Relaxed surfaces of LiIn2PSe2 (I-4m2)

Miller indices refer to the conventional cell with roughly a = 4.2 Å, c = 17.9 Å. A slab's termination, or an adsorbate's site, needn't be the most stable one. Unless it was free, the lattice is the bulk crystal's, which may come from another functional.

A (001) slab (8 In, 4 Li, 4 P and 8 Se atoms), relaxed in r2SCAN+rVV10:
24
Lattice="5.875 0 0 0 5.875 0 0 0 32.1709" pbc="T T F"
Li 0 0 7.829
Se 4.273 1.602 8.575
Se 1.602 4.273 8.575
In 2.938 0 10.157
In 0 2.938 10.157
P 1.458 1.458 11.629
P 4.417 4.417 11.629
In 0 0 13.114
In 2.938 2.938 13.079
Se 4.399 1.476 14.663
Se 1.476 4.399 14.663
Li 2.938 0 16.085
Li 0 2.938 16.085
Se 1.461 1.461 17.508
Se 4.414 4.414 17.508
In 0 0 19.092
In 2.938 2.938 19.057
P 4.395 1.48 20.542
P 1.48 4.395 20.542
In 2.938 0 22.014
In 0 2.938 22.014
Se 1.335 1.335 23.596
Se 4.54 4.54 23.596
Li 2.938 2.938 24.342

A (001) slab (4 In, 2 Li, 2 P and 4 Se atoms), relaxed in r2SCAN+rVV10 with the first 6 atoms held:
12
Lattice="4.1543 0 0 0 4.1543 0 0 0 30.7482" pbc="T T F"
P 0 2.077 11.628
In 0 0 13.095
Se 2.077 0 14.663
Li 2.077 2.077 16.085
Se 0 2.077 17.508
In 0 0 19.076
Li 0 0 7.33
Se 2.077 0 8.51
In 2.077 2.077 10.176
P 2.077 0 20.516
In 2.077 2.077 22.035
Se 0 2.077 23.572

A (116) slab (10 In, 5 Li, 5 P and 10 Se atoms), relaxed in r2SCAN+rVV10:
30
Lattice="5.875 0 0 0 12.5358 0 0 0 22.7854" pbc="T T F"
P 4.52 0.142 7.006
Se 4.339 4.316 6.971
Se 4.467 8.527 7.091
Li 3.097 6.387 7.364
In 3.265 2.212 7.677
In 3.245 10.69 7.719
Li 5.681 4.346 9.082
In 5.779 0.112 9.241
Se 1.392 6.328 9.189
In 5.811 8.457 9.318
Se 1.314 2.293 9.362
P 1.379 10.563 9.383
Se 4.361 4.243 11.317
In 2.869 6.368 11.323
Li 2.806 2.211 11.393
P 4.322 8.478 11.393
Se 4.361 0.179 11.468
In 2.869 10.589 11.463
Se 1.314 2.129 13.423
P 1.379 6.394 13.403
In 5.779 4.309 13.544
In 5.811 8.5 13.468
Se 1.392 10.629 13.597
Li 5.681 0.075 13.703
In 3.265 2.21 15.108
In 3.245 6.267 15.066
Li 3.097 10.57 15.422
Se 4.467 8.43 15.694
Se 4.339 0.105 15.815
P 4.52 4.279 15.779
